Relaxed point defects in La2C3N6 (C2/c)

Each is one defect in a periodic cell, named by the atoms that it adds and removes. Nearby atoms may have rearranged, and its site needn't be the most stable one. Unless it was free, the lattice is the bulk crystal's, which may come from another functional.

One N vacancy (C24La16N47, charge -1), loosely relaxed in r2SCAN+rVV10:
87
Lattice="8.1872 -5.8101 -0.2183 8.1872 5.8101 -0.2183 -3.391 0 12.8834" pbc="T T T"
C 8.148 5.785 -0.158
N 11.711 -1.912 0.123
N 7.626 0.992 0.23
N 7.608 -4.815 0.269
N 3.493 -1.919 0.347
La 13.517 -0.043 0.941
N 10.938 0.774 1.037
La 9.468 -2.907 1.052
N 6.85 -2.126 1.115
La 5.373 0.025 1.108
La 9.411 2.881 1.069
N 2.776 0.773 1.28
N 6.673 3.486 1.479
C 10.357 -0.026 1.78
C 6.259 -2.919 1.86
C 2.188 -0.033 2.012
C 6.118 2.665 2.166
N 9.777 -0.831 2.501
N 5.679 -3.719 2.584
N 1.605 -0.845 2.722
N 13.047 -0.808 3.303
N 8.987 -3.721 3.404
N 8.982 2.071 3.428
N 4.984 -0.712 3.488
C 12.479 0.006 4.019
C 8.408 -2.921 4.125
C 8.408 2.882 4.143
C 4.348 0.051 4.206
La 9.334 -0.003 4.829
N 11.918 0.814 4.766
La 5.242 -2.872 4.9
N 7.828 -2.126 4.876
La 5.246 2.93 4.878
N 7.849 3.69 4.897
La 1.146 0.015 5.028
N 3.73 0.813 4.961
N 11.192 -1.924 5.614
N 7.079 -4.827 5.722
N 7.079 0.978 5.702
N 3.001 -1.918 5.831
C 6.489 -5.8 6.194
C 6.497 0.013 6.196
C 2.417 -2.886 6.327
C 2.422 2.917 6.321
N 10.023 1.96 6.604
N 5.914 -0.954 6.687
N 5.899 4.847 6.664
N 1.836 1.95 6.811
La 11.855 0.008 7.4
La 7.777 -2.906 7.51
N 9.263 -0.767 7.45
N 5.185 2.149 7.535
La 7.762 2.915 7.514
N 5.176 -3.663 7.555
La 3.675 0.021 7.602
N 1.076 -0.761 7.671
C 8.681 0.031 8.199
C 4.591 -2.874 8.309
C 4.598 2.932 8.291
C 0.492 0.028 8.425
N 8.098 0.832 8.916
N 4.004 -2.08 9.03
N 4.006 3.718 9.019
N -0.093 0.822 9.149
N 11.416 0.804 9.744
N 7.291 -2.079 9.839
N 7.254 3.752 9.827
N 3.205 0.8 9.922
C 10.844 0 10.472
C 6.713 -2.885 10.559
C 6.692 2.935 10.55
C 2.619 0.012 10.658
N 10.263 -0.788 11.229
N 6.129 -3.684 11.301
La 7.65 0.006 11.283
N 6.124 2.127 11.292
La 3.503 2.855 11.331
La 3.526 -2.918 11.396
N 2.033 -0.771 11.415
La -0.582 -0.01 11.52
N 9.462 1.93 12.084
N 5.378 -0.987 12.191
N 1.262 1.908 12.287
N 5.29 4.762 12.289
C 8.876 2.911 12.547
C 4.809 0.002 12.651
C 0.71 2.906 12.763

One La vacancy (C24La15N48, charge -3), loosely relaxed in r2SCAN+rVV10:
87
Lattice="8.1872 -5.8101 -0.2183 8.1872 5.8101 -0.2183 -3.391 0 12.8834" pbc="T T T"
N 11.844 -1.832 0.102
N 7.456 -4.973 0.207
N 3.482 -2.014 0.328
N 7.59 1.018 0.253
N 10.894 0.754 0.948
La 13.478 -0.002 0.952
N 6.659 -2.085 1.105
La 9.465 2.882 1.054
N 6.831 3.681 1.142
La 5.354 0.03 1.156
N 2.881 0.614 1.197
C 10.326 -0.009 1.77
C 6.197 -2.912 1.879
C 6.283 2.885 1.909
C 2.219 -0.072 1.957
N 5.691 -3.748 2.633
N 9.777 -0.712 2.582
N 1.576 -0.829 2.698
N 5.746 2.076 2.656
N 13.104 -0.821 3.349
N 8.995 2.119 3.446
N 8.983 -3.781 3.542
N 4.891 -0.819 3.541
C 12.519 -0.016 4.059
C 8.405 -2.952 4.196
C 8.397 2.905 4.161
C 4.318 -0.019 4.264
La 9.316 -0.026 4.797
N 11.941 0.784 4.804
La 5.269 -2.906 4.922
N 7.806 -2.111 4.92
La 5.215 2.906 4.939
N 7.797 3.691 4.908
La 1.142 0.007 4.983
N 3.747 0.777 5.021
N 11.188 -1.932 5.659
N 7.072 0.988 5.75
N 7.082 -4.855 5.774
N 3.017 -1.946 5.853
C 6.491 0.021 6.243
C 2.418 -2.903 6.34
C 2.419 2.909 6.366
C -1.691 -0.009 6.479
N 10.004 1.95 6.611
N 5.91 -0.944 6.736
N 5.905 4.835 6.746
N 1.843 1.94 6.858
La 11.854 0.043 7.427
La 7.769 -2.901 7.513
N 9.276 -0.768 7.487
La 7.775 2.918 7.537
N 5.164 -3.659 7.581
N 5.163 2.124 7.585
N 1.088 -0.792 7.683
La 3.656 -0.019 7.659
C 8.681 0.031 8.22
C 4.589 -2.865 8.343
C 4.583 2.929 8.325
C 0.506 0.011 8.427
N 8.087 0.836 8.922
N 4.003 3.739 9.032
N 4.018 -2.069 9.071
N -0.075 0.815 9.135
N 11.403 0.884 9.718
N 7.34 -2.08 9.808
N 7.283 3.743 9.831
N 3.133 0.831 9.933
C 6.71 -2.94 10.427
C 10.816 0.045 10.389
C 6.696 2.927 10.534
C 2.583 0.009 10.662
N 6.082 -3.8 11.032
N 10.229 -0.793 11.079
La 7.598 -0.058 11.306
N 6.105 2.122 11.257
N 2.033 -0.795 11.414
La 3.475 2.891 11.385
La -0.585 0.019 11.544
La 3.728 -2.91 11.587
N 5.282 -0.841 11.942
N 9.496 1.882 12.043
N 5.383 4.781 12.184
N 1.25 1.92 12.281
C 8.91 -2.867 12.544
C 4.75 0.073 12.549
C 8.887 2.84 12.513
C 4.732 5.729 12.648

One La vacancy (C24La15N48, charge -2, atomic moments summing to 0.7 μB), relaxed in r2SCAN+rVV10:
87
Lattice="8.1872 -5.8101 -0.2183 8.1872 5.8101 -0.2183 -3.391 0 12.8834" pbc="T T T"
N 11.835 -1.837 0.113
N 7.464 -4.971 0.21
N 7.586 1.016 0.253
N 3.49 -2.007 0.357
La 13.509 -0.012 0.962
N 10.895 0.746 0.954
La 9.454 2.892 1.047
N 6.685 -2.078 1.107
N 6.84 3.685 1.132
La 5.356 0.03 1.176
N 2.861 0.652 1.193
C 10.322 -0.023 1.763
C 6.231 -2.908 1.88
C 6.293 2.888 1.899
C 2.207 -0.043 1.952
N 5.728 -3.748 2.631
N 9.756 -0.732 2.561
N 5.753 2.078 2.642
N 1.572 -0.808 2.69
N 13.107 -0.814 3.342
N 9.006 2.124 3.434
N 8.921 -3.809 3.507
N 4.884 -0.826 3.532
C 12.52 -0.012 4.054
C 8.376 -2.96 4.173
C 8.404 2.907 4.152
C 4.311 -0.021 4.253
La 9.319 -0.02 4.81
N 11.94 0.787 4.799
La 5.268 -2.895 4.94
N 7.811 -2.109 4.904
La 5.216 2.909 4.945
N 7.805 3.69 4.901
La 1.136 0.014 5.021
N 3.742 0.778 5.007
N 11.179 -1.928 5.649
N 7.076 0.986 5.745
N 7.081 -4.851 5.783
N 3.013 -1.942 5.856
C 6.494 0.018 6.236
C 2.416 -2.902 6.341
C 2.411 2.912 6.356
C -1.691 -0.009 6.481
N 10.004 1.949 6.609
N 5.911 -0.948 6.727
N 5.907 4.831 6.742
N 1.835 1.943 6.848
La 11.858 0.031 7.432
La 7.782 -2.903 7.526
N 9.273 -0.767 7.477
La 7.769 2.908 7.53
N 5.162 -3.662 7.582
N 5.162 2.125 7.583
N 1.091 -0.789 7.68
La 3.667 -0.02 7.653
C 8.678 0.028 8.216
C 4.589 -2.868 8.346
C 4.582 2.927 8.324
C 0.511 0.012 8.427
N 8.086 0.83 8.924
N 4.002 3.735 9.035
N 4.02 -2.072 9.076
N -0.068 0.815 9.14
N 11.39 0.877 9.727
N 7.343 -2.08 9.822
N 7.284 3.737 9.839
N 3.134 0.823 9.948
C 6.711 -2.942 10.437
C 10.806 0.039 10.402
C 6.699 2.924 10.546
C 2.583 0.004 10.68
N 6.081 -3.805 11.034
N 10.225 -0.8 11.097
La 7.597 -0.05 11.285
N 6.109 2.123 11.275
N 2.034 -0.796 11.439
La 3.486 2.909 11.374
La -0.588 0.008 11.53
La 3.735 -2.921 11.565
N 5.279 -0.844 11.946
N 9.488 1.889 12.051
N 5.387 4.785 12.177
N 1.247 1.923 12.282
C 8.904 -2.87 12.549
C 8.888 2.847 12.53
C 4.746 0.071 12.551
C 4.738 5.732 12.644

One interstitial N atom (C24La16N49, charge +1), loosely relaxed in r2SCAN+rVV10:
89
Lattice="8.1872 -5.8101 -0.2183 8.1872 5.8101 -0.2183 -3.391 0 12.8834" pbc="T T T"
C 4.099 -2.859 -0.079
C 4.121 2.92 -0.09
N 7.64 -4.751 0.13
N 11.734 -1.909 0.163
N 7.645 1 0.269
N 3.506 -1.893 0.412
La 9.444 -2.763 0.914
La 13.724 0.035 1.04
La 9.448 2.922 1.045
N 6.896 -2.075 1.107
N 10.983 0.815 1.052
N 6.91 3.674 1.134
La 5.407 0.017 1.199
N 2.794 0.777 1.317
C 6.288 -2.857 1.85
C 10.406 0.001 1.775
C 6.327 2.881 1.883
C 1.975 0.213 1.993
N 9.819 -0.83 2.468
N 5.682 -3.637 2.568
N 1.082 -0.41 2.636
N 5.747 2.077 2.601
N 8.726 -4.064 3.136
N -0.033 0.386 3.193
N 13.08 -0.833 3.307
N 9.066 2.146 3.404
N 4.775 -0.853 3.486
C 8.239 -3.201 3.933
C 12.485 -0.038 4.017
C 4.253 -0.032 4.231
C 8.445 2.885 4.16
N 7.893 -2.277 4.627
La 9.343 -0.001 4.784
N 11.885 0.756 4.757
La 5.168 -2.939 4.917
La 5.239 2.896 4.925
N 3.726 0.775 5.007
N 7.839 3.615 4.95
La 1.149 -0.069 5.242
N 11.153 -1.967 5.594
N 7.084 0.914 5.677
N 7.065 -4.826 5.793
N 2.984 -1.968 5.877
C 14.666 0 6.026
C 6.519 -0.073 6.145
C 10.589 2.867 6.138
C 2.381 2.886 6.321
N 5.955 -1.063 6.62
N 10.005 1.893 6.607
N 5.895 4.827 6.703
N 1.8 1.931 6.838
N 9.221 -0.81 7.394
La 11.849 -0.034 7.405
La 7.758 -2.939 7.544
La 7.767 2.859 7.544
N 5.15 -3.72 7.565
La 3.739 -0.018 7.647
N 5.193 2.109 7.569
N 1.098 -0.825 7.766
C 8.663 -0.019 8.165
C 4.601 -2.903 8.308
C 4.603 2.908 8.309
C 0.505 -0.007 8.476
N 8.109 0.781 8.908
N 4.059 -2.07 9.024
N 4.014 3.71 9.02
N -0.085 0.816 9.162
N 11.365 0.837 9.71
N 7.364 -2.058 9.85
N 7.311 3.723 9.856
N 3.209 0.827 9.959
C 10.818 0.036 10.458
C 6.777 -2.853 10.568
C 6.729 2.935 10.589
C 2.622 0.035 10.683
N 10.269 -0.753 11.237
N 6.188 -3.645 11.317
La 3.495 -2.881 11.308
La 7.706 0.046 11.286
N 2.034 -0.753 11.436
La -0.55 -0.008 11.443
N 6.15 2.151 11.351
La 3.536 2.915 11.352
N 5.418 -0.915 12.134
N 9.485 1.99 12.094
N 5.4 4.874 12.144
N 1.302 1.934 12.324
C 4.821 -5.747 12.572
C 4.836 0.044 12.642

One interstitial N atom (C24La16N49, charge +3), loosely relaxed in r2SCAN+rVV10:
89
Lattice="8.1872 -5.8101 -0.2183 8.1872 5.8101 -0.2183 -3.391 0 12.8834" pbc="T T T"
C 4.066 -2.847 -0.072
C 4.109 2.906 -0.094
N 11.729 -1.906 0.141
N 7.581 -4.774 0.224
N 7.651 1.008 0.25
N 3.486 -1.877 0.431
La 9.457 -2.664 0.855
La 13.548 -0.003 0.97
N 10.943 0.802 1.018
La 9.413 2.88 1.007
N 6.903 -2.116 1.116
N 6.873 3.694 1.114
La 5.495 -0.007 1.196
N 2.916 0.796 1.476
C 6.287 -2.905 1.846
C 10.358 0.014 1.764
C 6.316 2.885 1.869
C 2.038 0.286 2.068
N 9.757 -0.796 2.468
N 5.704 -3.697 2.571
N 0.986 -0.314 2.581
N 5.766 2.063 2.592
N 8.757 -4.081 3.1
N 0.068 0.502 3.108
N 13.057 -0.845 3.286
N 9.135 2.231 3.406
N 4.779 -0.865 3.493
C 8.137 -3.201 3.843
C 12.474 -0.05 4.003
C 4.233 -0.055 4.23
C 8.494 2.955 4.159
N 7.866 -2.258 4.501
La 9.374 0.06 4.788
N 11.885 0.747 4.753
La 5.116 -2.962 4.923
La 5.238 2.888 4.912
N 3.668 0.75 4.987
N 7.874 3.676 4.951
La 1.235 -0.126 5.477
N 11.154 -1.978 5.582
N 7.084 0.928 5.637
N 7.139 -4.834 5.766
N 3 -1.953 5.95
C 6.542 -0.072 6.102
C 10.601 2.871 6.194
C 2.381 2.884 6.319
C -1.674 0.006 6.432
N 6.001 -1.076 6.58
N 10.013 1.892 6.637
N 5.91 4.849 6.671
N 1.789 1.937 6.848
N 9.215 -0.819 7.351
La 11.865 -0.046 7.404
N 5.168 -3.739 7.544
La 7.75 2.857 7.541
La 7.753 -2.944 7.589
N 5.212 2.121 7.557
La 3.865 -0.03 7.738
N 1.152 -0.838 7.838
C 8.641 -0.036 8.117
C 4.642 -2.931 8.315
C 4.615 2.912 8.304
C 0.538 -0.01 8.523
N 8.062 0.752 8.854
N 4.022 3.704 9.021
N 4.129 -2.1 9.056
N -0.072 0.814 9.184
N 11.356 0.824 9.704
N 7.296 3.73 9.845
N 7.349 -2.098 9.876
N 3.217 0.814 9.981
C 10.79 0.03 10.444
C 6.77 -2.887 10.606
C 6.699 2.947 10.573
C 2.633 0.016 10.701
N 10.222 -0.754 11.214
La 7.662 0.055 11.206
La 3.468 -2.918 11.307
N 6.107 2.164 11.326
La 3.489 2.917 11.336
N 6.188 -3.67 11.372
La -0.522 -0.025 11.437
N 2.047 -0.775 11.452
N 5.398 -0.908 12.09
N 9.434 1.997 12.088
N 5.429 4.907 12.233
N 1.275 1.906 12.34
C 4.83 0.054 12.608
C 4.8 -5.743 12.652

One interstitial N atom (C24La16N49, charge -1), loosely relaxed in r2SCAN+rVV10:
89
Lattice="8.1872 -5.8101 -0.2183 8.1872 5.8101 -0.2183 -3.391 0 12.8834" pbc="T T T"
C 8.193 -0.002 -0.216
N 11.712 -1.943 0.143
N 7.582 -4.865 0.243
N 3.499 -1.94 0.341
N 7.609 0.965 0.273
La 13.552 -0.022 0.949
N 6.812 -2.161 1.032
N 10.979 0.81 0.951
La 9.434 -2.897 1.106
La 9.455 2.895 1.075
N 6.856 3.66 1.11
La 5.369 -0.017 1.191
N 2.752 0.775 1.218
C 10.469 -0.01 1.727
C 6.214 -2.946 1.781
C 6.274 2.87 1.863
C 2.136 -0.009 1.951
N 5.612 -3.73 2.498
N 9.974 -0.841 2.467
N 5.689 2.074 2.585
N 1.516 -0.793 2.656
N 13.149 -0.805 3.3
N 8.888 -3.677 3.384
N 4.654 -0.828 3.435
N 8.989 2.073 3.39
N 7.471 -1.628 3.837
C 8.258 -2.749 3.983
C 12.566 0.004 4.018
C 8.424 2.885 4.111
C 4.187 0.003 4.194
La 9.281 -0.087 4.779
N 11.987 0.799 4.761
La 5.352 -2.832 4.868
La 5.235 2.919 4.925
N 7.852 3.691 4.856
La 1.093 0.094 4.994
N 3.694 0.826 4.98
N 7.952 -2.261 5.237
N 11.185 -1.937 5.632
N 7.092 1.002 5.743
N 7.091 -4.88 5.754
N 3.046 -1.943 5.839
C 6.497 0.039 6.227
C 6.505 5.775 6.234
C 2.446 -2.908 6.308
C 2.412 2.911 6.35
N 10.028 1.937 6.568
N 5.906 -0.927 6.707
N 5.914 4.808 6.719
N 1.838 1.945 6.853
La 11.862 0.016 7.37
N 9.316 -0.767 7.536
La 7.797 2.898 7.489
N 5.21 -3.673 7.589
La 7.791 -2.911 7.596
La 3.662 -0.004 7.589
N 5.166 2.125 7.566
N 1.085 -0.779 7.675
C 8.711 0.039 8.245
C 4.61 -2.875 8.318
C 4.587 2.926 8.31
C 0.512 0.005 8.437
N 8.1 0.849 8.935
N 4.013 -2.071 9.024
N 4.01 3.734 9.026
N -0.061 0.799 9.172
N 11.394 0.818 9.723
N 7.284 3.728 9.834
N 7.284 -2.072 9.899
N 3.201 0.818 9.948
C 10.81 0.013 10.436
C 6.695 2.927 10.546
C 6.699 -2.889 10.597
C 2.615 0.017 10.664
N 10.225 -0.785 11.178
N 6.112 -3.702 11.318
La 7.62 0.015 11.253
N 6.108 2.13 11.29
La 3.53 -2.91 11.352
N 2.029 -0.78 11.406
La 3.53 2.9 11.35
La -0.572 -0.009 11.479
N 9.463 1.947 12.007
N 5.386 -0.968 12.177
N 5.371 4.823 12.16
N 1.29 1.917 12.283
C 8.879 2.909 12.505
C 4.781 5.79 12.643
C 0.709 2.893 12.764

One interstitial N atom (C24La16N49, charge -3), loosely relaxed in r2SCAN+rVV10:
89
Lattice="8.1872 -5.8101 -0.2183 8.1872 5.8101 -0.2183 -3.391 0 12.8834" pbc="T T T"
N 11.63 -1.874 0.049
N 7.39 -5.052 0.141
N 7.709 1.173 0.097
N 3.486 -1.983 0.362
N 6.728 -2.537 0.854
La 13.46 -0.097 0.948
N 10.873 0.873 0.879
La 9.458 2.986 1.048
N 6.783 3.682 1.071
La 9.294 -2.494 1.316
N 2.503 0.974 1.251
La 6.098 -0.219 1.585
C 6.165 -3.159 1.749
C 10.759 0.022 1.772
C 6.262 2.897 1.872
C 2.025 0.123 1.987
N 8.015 -0.792 2.531
N 5.581 -3.794 2.613
N 10.785 -0.882 2.586
N 1.53 -0.754 2.711
N 5.75 2.114 2.657
N 13.499 -0.767 3.436
N 9.069 2.183 3.389
N 8.904 -3.74 3.508
N 4.778 -0.891 3.608
C 12.794 -0.02 4.102
C 8.471 2.903 4.17
C 8.3 -3.023 4.291
C 4.233 -0.041 4.288
La 9.091 -0.181 4.365
N 12.101 0.734 4.792
La 5.218 -2.915 4.981
La 1.129 -0.036 5.047
N 3.682 0.796 5.012
La 5.248 2.883 4.964
N 7.879 3.637 4.973
N 7.724 -2.312 5.121
N 11.173 -2.013 5.592
N 7.017 0.952 5.7
N 7.14 -4.939 5.879
N 2.975 -1.94 5.871
C 6.449 -0.004 6.227
C 2.403 2.852 6.338
C 6.527 5.723 6.338
C 2.405 -2.915 6.372
N 10.026 1.929 6.651
N 5.871 -0.954 6.756
N 5.904 4.762 6.786
N 1.825 1.9 6.865
La 11.728 -0.038 7.261
N 9.241 -0.874 7.51
La 7.787 2.876 7.535
N 5.147 -3.721 7.57
La 7.766 -2.972 7.599
N 5.174 2.098 7.59
La 3.66 -0.004 7.65
N 1.091 -0.803 7.76
C 8.65 -0.041 8.193
C 4.559 -2.918 8.302
C 4.566 2.909 8.299
C 0.538 -0.002 8.525
N 8.059 0.799 8.866
N 3.973 -2.109 9.006
N 3.953 3.721 8.974
N -0.006 0.811 9.257
N 11.309 0.77 9.621
N 7.375 3.818 9.835
N 7.18 -2.072 9.851
N 3.228 0.798 9.963
C 10.722 -0.027 10.34
C 6.748 2.986 10.478
C 6.603 -2.902 10.551
C 2.662 -0.017 10.692
N 10.132 -0.815 11.084
N 6.124 2.155 11.145
La 7.583 0.029 11.198
N 6.027 -3.723 11.264
La 3.495 -3.036 11.328
La 3.497 2.917 11.31
N 2.104 -0.816 11.44
La -0.434 0.056 11.704
N 9.38 1.907 11.946
N 5.305 -0.906 12.121
N 5.426 4.779 12.139
N 1.233 2.011 12.179
C 8.822 -2.848 12.452
C 4.827 0.142 12.542
C 8.832 2.873 12.481
C 4.718 5.686 12.587

One interstitial N atom (C24La16N49, charge +2, atomic moments summing to 0.7 μB), loosely relaxed in r2SCAN+rVV10:
89
Lattice="8.1872 -5.8101 -0.2183 8.1872 5.8101 -0.2183 -3.391 0 12.8834" pbc="T T T"
C 4.07 -2.854 -0.076
C 4.111 2.917 -0.107
N 11.725 -1.905 0.139
N 7.604 -4.77 0.18
N 7.643 1.008 0.259
N 3.488 -1.885 0.423
La 9.441 -2.719 0.88
La 13.597 0.019 0.979
N 10.951 0.808 1.031
La 9.425 2.909 1.025
N 6.894 -2.095 1.112
N 6.877 3.693 1.122
La 5.439 0.007 1.193
N 2.841 0.795 1.36
C 6.285 -2.885 1.847
C 10.375 0.003 1.765
C 6.308 2.891 1.873
C 2.009 0.26 2.018
N 9.786 -0.82 2.464
N 5.693 -3.675 2.567
N 1.054 -0.354 2.623
N 5.744 2.077 2.594
N 8.778 -4.058 3.126
N 0.054 0.463 3.164
N 13.072 -0.837 3.292
N 9.094 2.184 3.407
N 4.774 -0.862 3.491
C 8.213 -3.194 3.896
C 12.486 -0.044 4.009
C 4.247 -0.048 4.24
C 8.474 2.921 4.167
N 7.885 -2.271 4.575
La 9.365 0.025 4.784
N 11.893 0.75 4.758
La 5.15 -2.954 4.92
La 5.242 2.892 4.922
N 3.71 0.754 5.016
N 7.871 3.649 4.963
La 1.214 -0.108 5.382
N 11.156 -1.977 5.59
N 7.091 0.924 5.658
N 7.121 -4.84 5.792
N 2.999 -1.959 5.924
C 6.541 -0.07 6.125
C 10.603 2.869 6.175
C 2.387 2.879 6.323
C -1.681 -0.005 6.456
N 5.99 -1.067 6.604
N 10.018 1.891 6.629
N 5.907 4.832 6.689
N 1.803 1.927 6.846
N 9.224 -0.812 7.373
La 11.858 -0.036 7.404
La 7.763 2.858 7.544
N 5.17 -3.73 7.558
La 7.757 -2.94 7.562
N 5.213 2.119 7.564
La 3.826 -0.021 7.706
N 1.137 -0.828 7.805
C 8.65 -0.028 8.14
C 4.631 -2.919 8.316
C 4.614 2.913 8.305
C 0.532 -0.006 8.503
N 8.075 0.761 8.877
N 4.103 -2.089 9.046
N 4.019 3.707 9.017
N -0.071 0.815 9.177
N 11.348 0.834 9.703
N 7.344 -2.081 9.857
N 7.305 3.723 9.85
N 3.217 0.818 9.974
C 10.79 0.035 10.444
C 6.757 -2.872 10.58
C 6.713 2.939 10.58
C 2.625 0.027 10.695
N 10.229 -0.753 11.215
La 7.669 0.044 11.236
N 6.169 -3.658 11.334
La 3.468 -2.906 11.313
N 6.125 2.155 11.335
La 3.509 2.928 11.342
N 2.032 -0.761 11.445
La -0.544 -0.014 11.451
N 5.392 -0.912 12.106
N 9.442 1.991 12.086
N 5.397 4.883 12.172
N 1.286 1.926 12.316
C 4.798 -5.753 12.606
C 4.822 0.05 12.622

One interstitial C atom (C25La16N48, charge +4), relaxed in r2SCAN+rVV10:
89
Lattice="8.1872 -5.8101 -0.2183 8.1872 5.8101 -0.2183 -3.391 0 12.8834" pbc="T T T"
C 4.042 -2.841 -0.099
N 11.711 -1.891 0.115
C 0.124 -0.083 0.345
N 7.642 1.018 0.266
N 3.441 -1.873 0.387
La 9.506 -2.602 0.919
N 6.899 -2.232 0.993
La 13.382 -0.058 0.977
N 10.933 0.799 1.027
N 7.898 -5.069 1.054
La 9.441 2.819 1.08
N 6.921 3.727 1.133
La 5.506 -0.016 1.222
N 3.039 0.891 1.391
C 6.24 -2.97 1.746
C 10.351 0.03 1.795
C 6.353 2.907 1.874
C 2.327 0.181 2.021
N 5.627 -3.715 2.496
N 9.752 -0.769 2.507
C 0.351 0.611 2.456
N 1.338 -0.42 2.602
N 5.793 2.081 2.579
N 8.54 -4.358 3.246
N 13.038 -0.842 3.286
N 9.113 2.174 3.435
N 4.765 -0.867 3.473
C 8.035 -3.255 3.69
C 12.457 -0.048 4.015
C 4.246 -0.05 4.227
C 8.474 2.928 4.162
N 7.82 -2.256 4.28
La 9.354 0.035 4.845
N 11.874 0.745 4.765
La 5.101 -2.959 4.902
La 5.232 2.895 4.922
N 7.854 3.682 4.92
N 3.706 0.753 4.999
La 1.214 -0.122 5.391
N 11.138 -1.97 5.58
N 7.072 0.942 5.658
N 7.105 -4.807 5.763
N 2.988 -1.963 5.92
C 10.544 -2.923 6.083
C 6.546 -0.079 6.095
C 6.498 -5.784 6.221
C 10.588 2.872 6.185
N 6.022 -1.106 6.544
N 9.998 1.902 6.65
N 5.909 4.86 6.681
N 1.761 1.935 6.815
N 9.206 -0.836 7.385
La 11.856 -0.037 7.42
La 7.74 2.881 7.541
N 5.149 -3.733 7.554
La 7.728 -2.961 7.61
N 5.201 2.144 7.563
La 3.849 0 7.658
N 1.149 -0.836 7.8
C 8.622 -0.043 8.13
C 4.613 -2.906 8.292
C 4.609 2.931 8.314
C 0.554 -0.013 8.499
N 8.031 0.755 8.849
N 4.093 -2.053 9.006
N 4.023 3.724 9.038
N -0.038 0.812 9.183
N 11.38 0.862 9.753
N 3.236 0.834 9.947
N 7.298 3.766 9.875
N 7.243 -2.174 9.951
C 10.817 0.074 10.501
C 6.694 2.995 10.608
C 6.634 -2.921 10.697
C 2.631 0.064 10.674
La 3.42 -2.8 11.223
La 7.633 0.075 11.159
N 10.252 -0.71 11.277
La 3.486 2.92 11.32
N 2.028 -0.71 11.436
La -0.461 0.044 11.424
N 6.093 2.225 11.372
N 6.035 -3.679 11.489
N 5.411 -0.889 12.114
N 9.433 2.006 12.079
N 5.287 5.04 12.128
N 1.295 1.967 12.269
C 8.91 -2.868 12.518
C 4.831 0.068 12.626

One interstitial C atom (C25La16N48, charge +3, atomic moments summing to 0.6 μB), loosely relaxed in r2SCAN+rVV10:
89
Lattice="8.1872 -5.8101 -0.2183 8.1872 5.8101 -0.2183 -3.391 0 12.8834" pbc="T T T"
C 4.075 -2.854 -0.093
N 11.738 -1.893 0.125
C 0.153 -0.056 0.325
N 7.649 1.011 0.271
N 3.469 -1.89 0.389
La 9.509 -2.667 0.929
N 7.92 -5.026 0.983
N 6.901 -2.193 1.026
La 13.467 -0.047 1.009
N 10.955 0.8 1.034
La 9.453 2.849 1.081
N 6.922 3.703 1.145
La 5.481 -0.012 1.212
N 2.972 0.848 1.352
C 6.264 -2.946 1.78
C 10.367 0.017 1.786
C 6.342 2.891 1.882
C 2.255 0.175 2.022
N 5.659 -3.706 2.521
N 9.768 -0.787 2.492
C 0.207 0.58 2.535
N 1.294 -0.419 2.64
N 5.767 2.072 2.586
N 8.724 -4.099 3.089
N 13.03 -0.849 3.299
N 9.078 2.15 3.428
N 4.771 -0.861 3.474
C 8.149 -3.2 3.784
C 12.45 -0.048 4.02
C 4.24 -0.048 4.223
C 8.451 2.911 4.156
N 7.83 -2.294 4.495
La 9.327 0.003 4.832
N 11.867 0.751 4.764
La 5.127 -2.946 4.894
La 5.214 2.882 4.929
N 7.838 3.668 4.917
N 3.694 0.754 4.992
La 1.166 -0.085 5.302
N 11.135 -1.969 5.591
N 7.083 -4.848 5.745
N 7.066 0.936 5.673
N 2.96 -1.956 5.879
C 14.664 -0.006 5.999
C 10.542 -2.927 6.084
C 6.516 -0.066 6.126
C 10.57 2.877 6.149
N 5.966 -1.072 6.588
N 9.991 1.904 6.625
N 5.884 4.837 6.69
N 1.759 1.925 6.805
N 9.2 -0.831 7.39
La 11.839 -0.034 7.413
N 5.144 -3.722 7.544
La 7.739 2.87 7.534
La 7.73 -2.948 7.563
La 3.78 0.001 7.635
N 5.184 2.127 7.566
N 1.109 -0.818 7.752
C 8.633 -0.034 8.146
C 4.595 -2.903 8.284
C 4.598 2.922 8.313
C 0.518 -0.004 8.467
N 8.064 0.769 8.876
N 4.056 -2.064 8.997
N 4.018 3.722 9.034
N -0.07 0.815 9.161
N 11.406 0.862 9.759
N 7.263 -2.146 9.913
N 3.222 0.84 9.947
N 7.303 3.753 9.869
C 10.847 0.072 10.507
C 6.712 2.975 10.604
C 6.659 -2.905 10.653
C 2.624 0.06 10.67
La 7.656 0.059 11.188
La 3.449 -2.805 11.251
N 10.284 -0.713 11.283
La 3.518 2.923 11.337
N 6.062 -3.672 11.435
N 2.028 -0.724 11.425
La -0.494 0.035 11.428
N 6.122 2.199 11.37
N 5.414 -0.897 12.115
N 9.475 1.996 12.087
N 5.333 4.993 12.16
N 1.307 1.956 12.277
C 8.927 -2.874 12.529
C 4.836 0.06 12.631
